Relaxed structures from a DFT study of the aqueous cleavage of the Si-N bond of Si(OH)2F-NHSiH3 (a cluster model of silicon nitride) by HF with H3O⁺; 3 further explicit waters, its parts already together

They can include metastable forms and fragments. Learned potentials proposed many of the starting structures.

The reactants' complex (2 F, 16 H, 1 N, 6 O and 2 Si atoms, charge +1, singlet), relaxed in B3LYP-D4 in a continuum of water:
27
pbc="F F F"
O -0.122 -0.485 -2.441
Si 1.194 -0.792 -1.595
O 1.175 -1.887 -0.434
F 2.353 -1.186 -2.616
N 1.796 0.756 -0.852
Si 3.101 0.65 0.451
F -0.531 -1.884 1.43
O -0.553 1.778 0.321
O -2.264 0.396 -1.234
O -0.44 0.277 2.409
O -2.923 -1.743 0.219
H -0.981 -0.155 -2.026
H 0.486 -1.913 0.305
H 2.11 1.393 -1.601
H 4.127 -0.265 -0.08
H 2.42 0.128 1.646
H 3.593 2.029 0.62
H -0.489 -0.742 1.981
H -0.693 2.732 0.42
H -1.291 1.429 -0.245
H 0.959 1.249 -0.434
H -2.624 -0.369 -0.7
H -2.995 0.735 -1.774
H -1.21 0.413 2.988
H -0.516 0.938 1.632
H -2.079 -1.863 0.714
H -3.604 -1.62 0.898

The products' complex (2 F, 16 H, 1 N, 6 O and 2 Si atoms, charge +1, singlet), relaxed in B3LYP-D4 in a continuum of water:
27
pbc="F F F"
O 1.376 -1.456 2.062
Si 1.041 -0.071 2.797
O 1.71 1.269 2.227
F -0.553 0.113 2.91
N -1.865 -0.672 -0.087
Si -2.93 -0.937 -1.543
F 1.535 -0.221 4.311
O 0.697 -1.806 -0.458
O 2.059 -0.019 -2.002
O -1.327 2.037 0.093
O 1.406 2.008 -0.281
H -2.273 -1.031 0.786
H 1.625 1.542 1.266
H -1.669 0.358 0.059
H -3.119 -2.395 -1.663
H -2.181 -0.365 -2.677
H -4.189 -0.221 -1.27
H 1.865 2.825 -0.528
H 0.762 -2.709 -0.805
H 1.215 -1.23 -1.074
H -0.933 -1.139 -0.204
H 3.012 -0.187 -2.091
H 1.735 0.088 -2.912
H -1.476 2.406 0.977
H 1.681 1.325 -0.942
H 1.15 -1.611 1.098
H -0.353 2.101 -0.051

An intermediate (2 F, 16 H, 1 N, 6 O and 2 Si atoms, charge +1, singlet), relaxed in B3LYP-D4 in a continuum of water:
27
pbc="F F F"
O -2.317 0.989 0.147
Si -1.202 1.483 1.279
O 0.304 2.064 0.863
F -1.867 3.02 1.435
N -0.412 -0.306 1.163
Si 1.163 -0.591 2.022
F -1.518 1.144 2.846
O 1.214 -2.591 -0.576
O 0.611 -0.762 -2.314
O 1.621 1.426 -1.479
O -1.917 -0.459 -2.144
H -2.993 1.649 -0.074
H 0.392 3.03 0.885
H -0.292 -0.558 0.174
H 2.249 -0.287 1.076
H 1.196 0.301 3.196
H 1.186 -2.003 2.453
H -2.378 -1.309 -2.065
H 2.161 -2.802 -0.546
H 0.773 -3.438 -0.752
H -1.116 -0.972 1.504
H 0.871 -1.5 -1.664
H 1.037 0.116 -1.975
H 2.565 1.333 -1.275
H -0.416 -0.654 -2.255
H -2.104 0.024 -1.302
H 1.188 1.652 -0.621
